Relaxed structures from a DFT study of interstitial Cu at the Σ5 (210)[001] symmetric tilt grain boundary in diamond-cubic Si

They can include metastable forms and reference structures, such as a clean host or a free molecule. Learned potentials proposed many of the starting structures, and made any amorphous part.

A periodic cell (CuSi144, charge +1), relaxed in r2SCAN:
145
Lattice="8.1664 6.0868 0 -8.1664 6.0868 0 0 0 29.2771" pbc="T T T"
Si -0.926 4.26 0.744
Si 4.533 4.257 0.749
Si 1.807 10.345 0.743
Si -7.695 6.14 1.09
Si -2.251 6.149 1.092
Si 3.197 6.139 1.09
Si 1.754 1.845 1.849
Si -0.972 7.945 1.849
Si 4.462 7.947 1.841
Si 0.389 3.623 2.543
Si -2.347 9.706 2.569
Si 3.098 9.71 2.561
Si -3.673 5.495 2.929
Si 1.774 5.501 2.934
Si 7.231 5.483 2.939
Si -5.024 7.296 3.64
Si 0.418 7.3 3.637
Si 5.858 7.281 3.618
Si -0.979 3.04 4.333
Si 1.744 9.119 4.343
Si -3.698 9.106 4.357
Si 3.064 4.846 4.814
Si -2.35 4.923 4.817
Si 0.383 10.977 4.822
Si 4.452 6.634 5.439
Si -6.408 6.687 5.461
Si -0.95 6.702 5.473
Si 3.115 8.507 6.142
Si 0.412 2.412 6.162
Si -2.316 8.506 6.151
Cu -2.394 2.383 6.27
Si 1.746 4.287 6.685
Si -3.725 4.352 6.674
Si -0.954 10.366 6.662
Si -5.097 6.136 7.345
Si 0.389 6.099 7.315
Si 5.833 6.069 7.327
Si -0.907 1.781 8.037
Si -3.679 7.903 7.974
Si 1.763 7.895 7.974
Si -2.308 3.685 8.507
Si 3.131 3.674 8.491
Si 0.405 9.757 8.488
Si -6.402 5.469 9.187
Si -0.942 5.498 9.164
Si 4.482 5.49 9.174
Si -2.34 7.28 9.814
Si 3.1 7.28 9.815
Si 0.416 1.179 9.882
Si -3.707 3.05 10.28
Si 1.75 3.07 10.287
Si -0.981 9.142 10.276
Si -5.013 4.875 11.006
Si 0.422 4.882 10.999
Si 5.868 4.875 10.996
Si -3.661 6.683 11.696
Si 1.777 6.685 11.697
Si 7.214 6.675 11.723
Si -2.342 2.471 12.067
Si 3.106 2.467 12.07
Si 0.378 8.557 12.064
Si -0.971 4.235 12.784
Si 4.475 4.234 12.784
Si 1.752 10.317 12.785
Si -2.245 6.035 13.54
Si 3.198 6.033 13.537
Si -7.686 6.028 13.551
Si 1.811 1.831 13.886
Si -0.911 7.919 13.884
Si 4.531 7.919 13.885
Si 0.003 3.212 14.644
Si -2.719 9.3 14.646
Si 2.724 9.298 14.648
Si -1.808 1.832 15.402
Si -4.53 7.92 15.404
Si 0.912 7.918 15.403
Si -3.197 6.036 15.754
Si 2.247 6.035 15.753
Si 7.692 6.035 15.761
Si -4.471 4.235 16.508
Si 0.973 4.234 16.507
Si -1.75 10.32 16.51
Si -3.098 2.47 17.223
Si 2.346 2.471 17.224
Si -0.376 8.556 17.225
Si -7.219 6.686 17.599
Si -1.776 6.685 17.595
Si 3.668 6.685 17.593
Si -5.867 4.879 18.291
Si -0.423 4.88 18.289
Si 5.02 4.88 18.291
Si -1.737 3.059 19.008
Si 3.707 3.059 19.009
Si 0.985 9.145 19.009
Si -0.383 1.195 19.475
Si -3.105 7.281 19.473
Si 2.339 7.281 19.472
Si -4.485 5.484 20.114
Si 0.959 5.484 20.113
Si 6.403 5.484 20.113
Si -3.132 3.671 20.789
Si 2.312 3.672 20.79
Si -0.41 9.758 20.789
Si 0.968 1.805 21.312
Si -1.754 7.891 21.309
Si 3.69 7.891 21.308
Si -5.831 6.087 21.955
Si -0.387 6.087 21.953
Si 5.057 6.087 21.954
Si -1.754 4.283 22.599
Si 3.69 4.283 22.599
Si 0.967 10.37 22.599
Si -0.411 2.417 23.121
Si -3.133 8.503 23.119
Si 2.311 8.503 23.118
Si -4.486 6.691 23.796
Si 0.958 6.691 23.795
Si 6.402 6.69 23.795
Si -3.106 4.893 24.435
Si 2.338 4.894 24.435
Si -0.385 10.98 24.435
Si 0.983 3.03 24.903
Si -1.739 9.116 24.9
Si 3.705 9.116 24.899
Si -5.87 7.295 25.619
Si -0.425 7.295 25.618
Si 5.018 7.295 25.617
Si -7.223 5.489 26.313
Si -1.777 5.49 26.314
Si 3.666 5.489 26.314
Si -0.379 3.618 26.687
Si -3.101 9.705 26.684
Si 2.343 9.704 26.682
Si -1.752 1.852 27.399
Si -4.475 7.941 27.401
Si 0.97 7.941 27.401
Si -3.2 6.142 28.153
Si 2.243 6.14 28.154
Si 7.688 6.139 28.153
Si -4.535 4.259 28.502
Si 0.91 4.255 28.511
Si -1.812 10.343 28.506
Si -2.727 2.874 29.257
Si 2.724 2.876 29.267
Si -0.001 8.963 29.262

A periodic cell (CuSi144, charge +1), relaxed in r2SCAN:
145
Lattice="8.1664 6.0868 0 -8.1664 6.0868 0 0 0 29.2771" pbc="T T T"
Si -0.917 4.257 0.742
Si 4.518 4.259 0.743
Si 1.809 10.343 0.749
Si -7.692 6.139 1.09
Si -2.252 6.139 1.09
Si 3.192 6.148 1.092
Si 1.739 1.859 1.841
Si -0.97 7.931 1.848
Si 4.471 7.944 1.849
Si -2.334 9.709 2.542
Si 0.374 3.623 2.56
Si 3.096 9.706 2.569
Si -3.659 5.482 2.939
Si 1.77 5.494 2.929
Si 7.217 5.5 2.933
Si -5.032 7.281 3.618
Si 0.419 7.295 3.64
Si 5.861 7.299 3.637
Si -0.98 3.032 4.343
Si -3.702 9.127 4.332
Si 1.745 9.106 4.357
Si -2.34 4.889 4.822
Si 3.092 4.922 4.817
Si 0.34 10.932 4.814
Si -6.439 6.633 5.439
Si -0.965 6.686 5.461
Si 4.493 6.701 5.473
Si 0.391 2.42 6.143
Si -2.312 8.498 6.162
Si 3.126 8.505 6.151
Cu 3.049 2.383 6.268
Si -3.678 4.278 6.662
Si 1.717 4.351 6.674
Si -0.978 10.373 6.685
Si -5.057 6.068 7.327
Si 0.346 6.135 7.344
Si 5.831 6.098 7.315
Si -0.961 1.807 7.974
Si -3.631 7.867 8.036
Si 1.763 7.902 7.974
Si -2.319 3.669 8.488
Si 3.134 3.684 8.507
Si 0.407 9.76 8.491
Si -6.408 5.489 9.174
Si -0.96 5.468 9.186
Si 4.5 5.496 9.163
Si 0.376 1.192 9.815
Si 3.102 7.279 9.814
Si -2.308 7.264 9.882
Si 1.736 3.049 10.28
Si -3.705 3.054 10.276
Si -0.973 9.156 10.287
Si -5.022 4.874 10.996
Si 0.43 4.874 11.006
Si 5.864 4.88 10.999
Si -3.676 6.674 11.722
Si 1.782 6.682 11.696
Si 7.22 6.684 11.696
Si -2.345 2.469 12.064
Si 3.101 2.47 12.067
Si 0.383 8.553 12.07
Si -0.971 4.229 12.785
Si 4.472 4.234 12.784
Si 1.751 10.32 12.784
Si -7.691 6.032 13.537
Si 3.198 6.034 13.54
Si -2.243 6.027 13.551
Si 1.808 1.831 13.885
Si -0.912 7.916 13.886
Si 4.532 7.918 13.884
Si 0 3.21 14.648
Si -2.72 9.298 14.644
Si 2.725 9.299 14.645
Si -1.811 1.83 15.403
Si -4.531 7.917 15.401
Si 0.913 7.919 15.404
Si -3.198 6.034 15.761
Si 2.246 6.034 15.754
Si 7.69 6.033 15.753
Si -4.472 4.232 16.509
Si 0.972 4.234 16.508
Si -1.75 10.32 16.506
Si -3.099 2.468 17.224
Si 2.345 2.469 17.223
Si -0.377 8.557 17.224
Si -7.221 6.684 17.593
Si -1.775 6.685 17.599
Si 3.668 6.684 17.595
Si -5.869 4.879 18.29
Si -0.423 4.878 18.291
Si 5.02 4.878 18.289
Si -1.738 3.057 19.008
Si 3.707 3.058 19.007
Si 0.984 9.145 19.009
Si -0.383 1.193 19.472
Si -3.105 7.281 19.475
Si 2.339 7.28 19.473
Si -4.485 5.483 20.113
Si 0.959 5.483 20.114
Si 6.403 5.483 20.112
Si -3.133 3.671 20.789
Si 2.312 3.671 20.789
Si -0.411 9.758 20.79
Si 0.968 1.804 21.308
Si -1.755 7.891 21.311
Si 3.69 7.891 21.309
Si -5.832 6.086 21.954
Si -0.387 6.086 21.955
Si 5.057 6.087 21.953
Si -1.755 4.283 22.599
Si 3.69 4.283 22.599
Si 0.967 10.37 22.599
Si -0.411 2.416 23.117
Si -3.133 8.503 23.121
Si 2.311 8.502 23.118
Si -4.487 6.69 23.795
Si 0.958 6.69 23.796
Si 6.402 6.69 23.794
Si -3.107 4.893 24.435
Si 2.338 4.893 24.435
Si -0.384 10.98 24.435
Si 0.983 3.029 24.899
Si -1.739 9.116 24.902
Si 3.705 9.115 24.9
Si -5.871 7.294 25.617
Si -0.426 7.294 25.618
Si 5.019 7.295 25.617
Si -7.223 5.489 26.313
Si -1.779 5.489 26.313
Si 3.667 5.49 26.313
Si -0.38 3.617 26.682
Si -3.101 9.704 26.687
Si 2.343 9.704 26.684
Si -1.753 1.853 27.401
Si -4.475 7.939 27.398
Si 0.969 7.941 27.401
Si -3.201 6.139 28.153
Si 2.244 6.141 28.153
Si 7.687 6.139 28.154
Si -4.535 4.255 28.505
Si 0.908 4.258 28.502
Si -1.812 10.342 28.511
Si -2.724 2.875 29.262
Si 2.717 2.874 29.257
Si 0.001 8.962 29.267

A periodic cell (CuSi144, charge +1), relaxed in r2SCAN:
145
Lattice="8.1664 6.0868 0 -8.1664 6.0868 0 0 0 29.2771" pbc="T T T"
Si 4.534 4.26 0.749
Si 1.811 10.345 0.749
Si -0.913 4.258 0.751
Si -7.689 6.142 1.093
Si -2.244 6.144 1.095
Si 3.198 6.144 1.093
Si 1.753 1.853 1.847
Si -0.97 7.943 1.85
Si 4.47 7.945 1.849
Si 0.39 3.623 2.564
Si -2.34 9.708 2.565
Si 3.099 9.708 2.57
Si -3.666 5.491 2.934
Si 1.781 5.499 2.939
Si 7.227 5.493 2.937
Si -5.012 7.303 3.627
Si 0.423 7.301 3.636
Si 5.861 7.287 3.632
Si -1.004 3.038 4.323
Si -3.702 9.12 4.348
Si 1.74 9.119 4.355
Si -2.339 4.908 4.816
Si 3.113 4.897 4.812
Si 0.375 10.976 4.822
Si -6.393 6.681 5.447
Si -0.952 6.696 5.465
Si 4.489 6.692 5.466
Si 0.397 2.432 6.105
Si -2.317 8.506 6.13
Si 3.122 8.493 6.141
Si -3.654 4.237 6.654
Si 1.764 4.309 6.657
Si -0.968 10.367 6.662
Si -5.023 6.038 7.292
Si 0.378 6.097 7.318
Si 5.834 6.082 7.306
Si -0.972 1.799 7.976
Si -3.674 7.894 7.958
Si 1.757 7.894 7.964
Cu 1.752 1.783 8.052
Si -2.305 3.676 8.498
Si 3.163 3.726 8.489
Si 0.397 9.755 8.476
Si -6.407 5.468 9.174
Si -0.96 5.495 9.16
Si 4.517 5.527 9.186
Si -2.347 7.284 9.814
Si 3.093 7.291 9.812
Si 0.325 1.169 9.879
Si -3.706 3.06 10.275
Si 1.732 3.068 10.294
Si -0.981 9.146 10.272
Si -5.017 4.884 11.001
Si 0.406 4.892 10.991
Si 5.864 4.866 11.01
Si -3.66 6.682 11.696
Si 1.777 6.683 11.694
Si 7.186 6.669 11.762
Si -2.359 2.48 12.074
Si 3.102 2.457 12.066
Si 0.373 8.553 12.061
Si -0.973 4.235 12.785
Si 4.461 4.23 12.788
Si 1.748 10.316 12.781
Si -2.246 6.035 13.543
Si 3.19 6.034 13.54
Si -7.684 6.024 13.565
Si 1.805 1.832 13.887
Si -0.915 7.921 13.884
Si 4.525 7.917 13.892
Si -0.002 3.213 14.647
Si -2.724 9.3 14.647
Si 2.718 9.299 14.648
Si -1.812 1.832 15.406
Si -4.535 7.919 15.404
Si 0.907 7.92 15.405
Si -3.201 6.035 15.756
Si 2.241 6.037 15.756
Si 7.687 6.035 15.77
Si -4.476 4.235 16.509
Si 0.969 4.235 16.51
Si -1.756 10.32 16.512
Si -3.102 2.471 17.227
Si 2.342 2.471 17.226
Si -0.381 8.557 17.227
Si -7.221 6.687 17.605
Si -1.78 6.685 17.598
Si 3.664 6.686 17.597
Si -5.869 4.88 18.294
Si -0.427 4.88 18.293
Si 5.016 4.881 18.294
Si -1.74 3.06 19.012
Si 3.704 3.059 19.011
Si 0.982 9.146 19.011
Si -0.386 1.196 19.48
Si -3.107 7.282 19.476
Si 2.337 7.282 19.476
Si -4.486 5.485 20.117
Si 0.957 5.485 20.116
Si 6.401 5.485 20.117
Si -3.133 3.673 20.794
Si 2.31 3.673 20.793
Si -0.411 9.76 20.793
Si 0.967 1.806 21.315
Si -1.755 7.892 21.312
Si 3.689 7.892 21.312
Si -5.832 6.089 21.958
Si -0.388 6.089 21.957
Si 5.056 6.089 21.958
Si -1.754 4.285 22.603
Si 3.689 4.284 22.602
Si 0.967 10.371 22.602
Si -0.411 2.418 23.125
Si -3.133 8.505 23.122
Si 2.311 8.505 23.122
Si -4.485 6.692 23.799
Si 0.959 6.692 23.798
Si 6.403 6.692 23.799
Si -3.105 4.895 24.439
Si 2.339 4.895 24.439
Si -0.383 10.982 24.439
Si 0.985 3.031 24.905
Si -1.738 9.117 24.903
Si 3.707 9.117 24.903
Si -5.868 7.297 25.622
Si -0.424 7.297 25.621
Si 5.02 7.297 25.622
Si -7.22 5.491 26.317
Si -1.776 5.491 26.317
Si 3.668 5.491 26.317
Si -0.377 3.619 26.689
Si -3.099 9.707 26.687
Si 2.346 9.706 26.687
Si -1.75 1.855 27.404
Si -4.471 7.942 27.404
Si 0.973 7.942 27.403
Si -3.197 6.141 28.157
Si 2.246 6.142 28.157
Si 7.691 6.141 28.156
Si -4.531 4.257 28.509
Si 0.914 4.257 28.511
Si -1.808 10.344 28.507
Si -2.72 2.877 29.266
Si 2.727 2.878 29.266
Si 0.002 8.964 29.265

A periodic cell (CuSi144, charge +1), relaxed in r2SCAN:
145
Lattice="8.1664 6.0868 0 -8.1664 6.0868 0 0 0 29.2771" pbc="T T T"
Si -0.912 4.255 0.752
Si 4.535 4.257 0.75
Si 1.813 10.341 0.752
Si -7.687 6.139 1.097
Si -2.244 6.141 1.099
Si 3.204 6.146 1.085
Si 1.752 1.852 1.853
Si -0.968 7.94 1.853
Si 4.476 7.944 1.851
Si 0.381 3.616 2.569
Si -2.337 9.707 2.567
Si 3.102 9.704 2.573
Si -3.666 5.489 2.94
Si 1.771 5.499 2.914
Si 7.229 5.491 2.941
Si -5.022 7.292 3.638
Si 0.425 7.299 3.641
Si 5.877 7.298 3.631
Si -3.693 9.104 4.349
Si -0.984 3.037 4.356
Si 1.742 9.119 4.36
Si -2.343 4.894 4.822
Si 3.138 4.909 4.754
Si 0.382 10.981 4.823
Si 4.486 6.705 5.45
Si -6.386 6.676 5.473
Si -0.962 6.684 5.462
Si 0.414 2.402 6.129
Si -2.314 8.5 6.146
Si 3.127 8.504 6.149
Si 1.815 4.307 6.6
Si -3.681 4.28 6.663
Si -0.957 10.358 6.662
Si 5.791 6.039 7.292
Si -5.056 6.076 7.322
Si 0.389 6.106 7.31
Si -1.004 1.735 7.963
Si -3.699 7.888 7.951
Si 1.768 7.896 7.975
Cu 0.323 3.706 8.363
Si -2.33 3.667 8.495
Si 3.133 3.676 8.474
Si 0.405 9.755 8.486
Si -6.395 5.473 9.164
Si -0.994 5.542 9.198
Si 4.479 5.488 9.175
Si 0.37 1.165 9.819
Si -2.382 7.33 9.822
Si 3.104 7.285 9.815
Si 1.74 3.049 10.303
Si -3.702 3.056 10.293
Si -0.977 9.156 10.279
Si -5.027 4.876 11
Si 0.412 4.895 11.019
Si 5.863 4.88 10.997
Si -3.673 6.675 11.703
Si 1.785 6.694 11.698
Si 7.213 6.681 11.708
Si -2.348 2.465 12.076
Si 3.108 2.466 12.093
Si 0.374 8.556 12.067
Si -0.984 4.23 12.796
Si 4.474 4.244 12.788
Si 1.748 10.318 12.787
Si -7.697 6.027 13.545
Si -2.249 6.037 13.547
Si 3.192 6.036 13.546
Si 1.795 1.83 13.893
Si -0.914 7.919 13.888
Si 4.527 7.918 13.894
Si -2.722 9.301 14.646
Si -0.006 3.215 14.657
Si 2.719 9.3 14.651
Si -1.814 1.83 15.411
Si -4.535 7.921 15.402
Si 0.909 7.92 15.408
Si -3.202 6.036 15.759
Si 2.242 6.037 15.761
Si 7.688 6.034 15.761
Si -4.475 4.235 16.513
Si 0.969 4.237 16.515
Si -1.754 10.321 16.512
Si -3.102 2.472 17.232
Si 2.343 2.471 17.226
Si -0.38 8.558 17.229
Si -7.222 6.685 17.6
Si -1.779 6.686 17.6
Si 3.665 6.686 17.601
Si -5.869 4.88 18.296
Si -0.427 4.881 18.297
Si 5.018 4.881 18.295
Si -1.739 3.059 19.015
Si 3.706 3.059 19.011
Si 0.983 9.146 19.013
Si -0.384 1.195 19.478
Si -3.106 7.282 19.479
Si 2.337 7.282 19.479
Si -4.485 5.484 20.119
Si 0.958 5.485 20.119
Si 6.403 5.484 20.118
Si -3.132 3.672 20.796
Si 2.312 3.672 20.793
Si -0.41 9.759 20.795
Si 0.969 1.805 21.314
Si -1.754 7.892 21.314
Si 3.69 7.892 21.314
Si -5.83 6.088 21.96
Si -0.387 6.088 21.96
Si 5.058 6.088 21.959
Si -1.753 4.284 22.605
Si 3.691 4.283 22.602
Si 0.969 10.37 22.605
Si -0.409 2.417 23.125
Si -3.131 8.504 23.124
Si 2.313 8.504 23.125
Si -4.484 6.691 23.801
Si 0.961 6.691 23.8
Si 6.405 6.691 23.8
Si -3.103 4.894 24.442
Si 2.341 4.893 24.438
Si -0.382 10.981 24.441
Si 0.987 3.029 24.906
Si -1.736 9.116 24.905
Si 3.709 9.116 24.905
Si -5.866 7.295 25.625
Si -0.422 7.295 25.623
Si 5.023 7.295 25.622
Si -7.219 5.49 26.319
Si -1.774 5.49 26.32
Si 3.671 5.489 26.315
Si -0.374 3.618 26.691
Si -3.097 9.704 26.689
Si 2.347 9.705 26.689
Si -1.747 1.852 27.406
Si -4.47 7.94 27.407
Si 0.975 7.941 27.404
Si -3.196 6.14 28.161
Si 2.249 6.139 28.152
Si 7.693 6.139 28.16
Si -4.53 4.256 28.51
Si 0.916 4.256 28.512
Si -1.806 10.341 28.51
Si -2.719 2.876 29.266
Si 2.726 2.875 29.27
Si 0.005 8.96 29.268

A periodic cell (CuSi144, charge +1), relaxed in r2SCAN:
145
Lattice="8.1664 6.0868 0 -8.1664 6.0868 0 0 0 29.2771" pbc="T T T"
Si -0.922 4.258 0.745
Si 4.525 4.256 0.75
Si 1.805 10.341 0.753
Si -7.693 6.141 1.094
Si -2.257 6.142 1.096
Si 3.202 6.151 1.072
Si -0.986 7.945 1.848
Si 1.747 1.854 1.851
Si 4.468 7.946 1.856
Si 0.362 3.608 2.562
Si -2.344 9.718 2.57
Si 3.094 9.709 2.575
Si -3.669 5.492 2.943
Si 1.74 5.506 2.874
Si 7.227 5.494 2.941
Si -5.039 7.284 3.645
Si 0.419 7.309 3.626
Si 5.871 7.292 3.635
Si -3.714 9.107 4.343
Si -0.985 3.029 4.362
Si 1.74 9.117 4.365
Si -2.351 4.884 4.824
Si 3.045 4.919 4.758
Si 0.375 10.978 4.823
Si -0.927 6.648 5.451
Si -6.405 6.68 5.476
Si 4.482 6.707 5.463
Si 0.418 2.412 6.138
Si -2.281 8.449 6.148
Si 3.12 8.508 6.161
Cu 4.478 4.308 6.578
Si -3.686 4.282 6.673
Si 1.751 4.29 6.66
Si -0.951 10.367 6.679
Si -5.065 6.078 7.319
Si 0.391 6.094 7.33
Si 5.867 6.138 7.346
Si -0.93 1.851 7.982
Si -3.678 7.866 7.98
Si 1.756 7.896 7.974
Si -2.321 3.682 8.495
Si 3.123 3.657 8.53
Si 0.407 9.756 8.506
Si -6.395 5.479 9.172
Si -0.954 5.483 9.17
Si 4.497 5.494 9.19
Si 0.385 1.181 9.82
Si -2.329 7.279 9.825
Si 3.099 7.286 9.814
Si -3.702 3.056 10.281
Si 1.721 3.051 10.312
Si -0.978 9.142 10.289
Si -5.019 4.875 11.001
Si 0.419 4.888 11.004
Si 5.879 4.873 11.01
Si -3.661 6.676 11.697
Si 1.784 6.683 11.699
Si 7.224 6.685 11.702
Si -2.344 2.468 12.067
Si 3.114 2.466 12.072
Si 0.384 8.554 12.072
Si -0.973 4.232 12.787
Si 4.476 4.236 12.79
Si 1.754 10.32 12.787
Si -7.688 6.032 13.542
Si -2.245 6.033 13.543
Si 3.2 6.034 13.543
Si 1.81 1.832 13.885
Si -0.909 7.916 13.888
Si 4.533 7.919 13.887
Si 0.002 3.213 14.647
Si -2.717 9.298 14.648
Si 2.725 9.299 14.648
Si -1.809 1.833 15.405
Si -4.531 7.92 15.403
Si 0.914 7.92 15.407
Si -3.198 6.035 15.756
Si 2.246 6.035 15.757
Si 7.691 6.036 15.756
Si -4.473 4.235 16.51
Si 0.971 4.236 16.509
Si -1.749 10.322 16.51
Si -3.1 2.471 17.226
Si 2.344 2.471 17.224
Si -0.378 8.557 17.227
Si -7.221 6.686 17.596
Si -1.778 6.686 17.597
Si 3.667 6.686 17.597
Si -5.87 4.88 18.292
Si -0.426 4.88 18.291
Si 5.019 4.88 18.291
Si -1.74 3.059 19.011
Si 3.705 3.059 19.008
Si 0.982 9.146 19.011
Si -0.385 1.194 19.474
Si -3.108 7.281 19.474
Si 2.337 7.281 19.474
Si -4.488 5.485 20.116
Si 0.956 5.485 20.115
Si 6.401 5.485 20.115
Si -3.136 3.672 20.791
Si 2.308 3.671 20.788
Si -0.414 9.759 20.791
Si 0.965 1.805 21.311
Si -1.758 7.892 21.311
Si 3.686 7.892 21.311
Si -5.835 6.087 21.956
Si -0.391 6.087 21.955
Si 5.053 6.087 21.955
Si -1.759 4.284 22.602
Si 3.685 4.283 22.599
Si 0.963 10.37 22.602
Si -0.415 2.416 23.12
Si -3.138 8.503 23.121
Si 2.307 8.503 23.121
Si -4.491 6.691 23.798
Si 0.953 6.691 23.797
Si 6.398 6.691 23.797
Si -3.111 4.893 24.438
Si 2.333 4.892 24.434
Si -0.389 10.98 24.438
Si 0.978 3.029 24.902
Si -1.745 9.116 24.902
Si 3.7 9.116 24.903
Si -5.875 7.295 25.621
Si -0.432 7.295 25.619
Si 5.015 7.295 25.619
Si -7.228 5.49 26.316
Si -1.784 5.489 26.317
Si 3.663 5.488 26.309
Si -0.384 3.618 26.687
Si -3.106 9.704 26.687
Si 2.337 9.705 26.686
Si -1.757 1.853 27.404
Si -4.479 7.94 27.404
Si 0.962 7.942 27.401
Si 2.24 6.141 28.143
Si -3.206 6.139 28.157
Si 7.684 6.14 28.158
Si -4.541 4.255 28.509
Si 0.907 4.257 28.508
Si -1.816 10.343 28.509
Si -2.729 2.876 29.266
Si 2.717 2.876 29.266
Si -0.005 8.963 29.267

A periodic cell (CuSi144, charge +1), relaxed in r2SCAN:
145
Lattice="8.1664 6.0868 0 -8.1664 6.0868 0 0 0 29.2771" pbc="T T T"
Si -2.714 2.877 0.005
Si 2.731 2.879 0.007
Si 0.008 8.964 0.005
Si -0.904 4.257 0.764
Si 4.541 4.259 0.763
Si 1.818 10.345 0.764
Si -7.682 6.142 1.111
Si -2.237 6.141 1.115
Si 3.206 6.142 1.113
Si 1.757 1.856 1.866
Si -0.964 7.942 1.867
Si 4.479 7.943 1.866
Si 0.385 3.619 2.584
Si -2.336 9.707 2.583
Si 3.107 9.707 2.584
Si -3.66 5.491 2.955
Si 1.784 5.492 2.953
Si 7.228 5.493 2.951
Si -5.013 7.297 3.648
Si 0.431 7.296 3.649
Si 5.875 7.297 3.648
Si -0.978 3.031 4.368
Si -3.7 9.118 4.365
Si 1.744 9.118 4.367
Si -2.333 4.895 4.834
Si 3.112 4.896 4.831
Si 0.389 10.983 4.829
Si -6.397 6.693 5.47
Si -0.953 6.692 5.473
Si 4.491 6.693 5.471
Si 0.417 2.417 6.148
Si -2.306 8.505 6.146
Si 3.138 8.504 6.149
Si -3.684 4.284 6.671
Si 1.76 4.285 6.667
Si -0.963 10.373 6.664
Si -5.052 6.09 7.31
Si 0.392 6.088 7.314
Si 5.836 6.089 7.312
Si -0.962 1.805 7.958
Si -3.685 7.893 7.955
Si 1.759 7.893 7.958
Si -2.306 3.671 8.481
Si 3.137 3.673 8.477
Si 0.414 9.761 8.473
Si -6.4 5.486 9.149
Si -0.953 5.484 9.157
Si 4.489 5.486 9.153
Si 0.387 1.196 9.795
Si -2.334 7.283 9.79
Si 3.108 7.281 9.796
Si -3.7 3.055 10.263
Si 1.743 3.06 10.259
Si -0.982 9.15 10.252
Si -5.011 4.881 10.966
Si 0.427 4.877 10.982
Si 5.871 4.882 10.977
Si -3.663 6.687 11.666
Si 1.778 6.686 11.674
Si 7.226 6.685 11.677
Si 3.103 2.469 12.043
Si 0.38 8.56 12.035
Si -2.341 2.472 12.054
Si 1.757 10.324 12.744
Si -0.963 4.232 12.772
Si 4.473 4.237 12.758
Si -7.677 6.036 13.513
Si -2.243 6.036 13.505
Si 3.191 6.028 13.52
Si -0.935 7.939 13.844
Si 1.82 1.834 13.869
Si 4.568 7.875 13.886
Si 0.014 3.209 14.633
Si -2.728 9.316 14.629
Si 2.752 9.29 14.586
Si -1.776 1.811 15.408
Si -4.533 7.935 15.395
Si 0.874 7.859 15.354
Si -3.189 6.06 15.717
Si 2.268 6.025 15.75
Si 7.741 5.999 15.752
Si -4.398 4.243 16.509
Si 0.976 4.232 16.501
Cu 1.383 9.894 16.494
Si -1.767 10.317 16.508
Si -3.074 2.443 17.231
Si 2.362 2.482 17.225
Si -0.442 8.515 17.254
Si -1.8 6.626 17.607
Si -7.197 6.7 17.616
Si 3.666 6.684 17.601
Si -0.404 4.861 18.3
Si 5.024 4.883 18.305
Si -5.811 4.927 18.36
Si -1.725 3.048 19.02
Si 3.711 3.06 19.02
Si 0.982 9.143 19.021
Si -0.371 1.187 19.495
Si -3.091 7.288 19.49
Si 2.348 7.282 19.483
Si 0.966 5.485 20.127
Si 6.402 5.49 20.129
Si -4.433 5.484 20.187
Si -3.102 3.651 20.819
Si 2.325 3.675 20.806
Si -0.41 9.772 20.806
Si 0.98 1.808 21.328
Si -1.739 7.893 21.327
Si 3.692 7.89 21.328
Si -5.825 6.092 21.989
Si -0.373 6.088 21.972
Si 5.063 6.089 21.975
Si -1.735 4.283 22.627
Si 3.698 4.284 22.619
Si 0.974 10.371 22.618
Si -0.394 2.415 23.143
Si -3.12 8.506 23.137
Si 2.32 8.505 23.139
Si -4.47 6.694 23.822
Si 0.968 6.692 23.816
Si 6.411 6.694 23.815
Si -3.093 4.894 24.459
Si 2.35 4.896 24.457
Si -0.376 10.983 24.455
Si 0.998 3.03 24.924
Si -1.728 9.118 24.921
Si 3.715 9.118 24.92
Si -5.856 7.297 25.644
Si -0.414 7.297 25.639
Si 5.029 7.298 25.639
Si -7.212 5.492 26.333
Si -1.767 5.492 26.337
Si 3.676 5.493 26.335
Si -0.368 3.62 26.705
Si -3.091 9.707 26.704
Si 2.352 9.707 26.703
Si -1.741 1.856 27.421
Si -4.461 7.943 27.425
Si 0.982 7.943 27.421
Si -3.188 6.142 28.178
Si 2.255 6.143 28.176
Si 7.699 6.143 28.174
Si -4.523 4.258 28.523
Si 0.922 4.258 28.524
Si -1.8 10.345 28.523
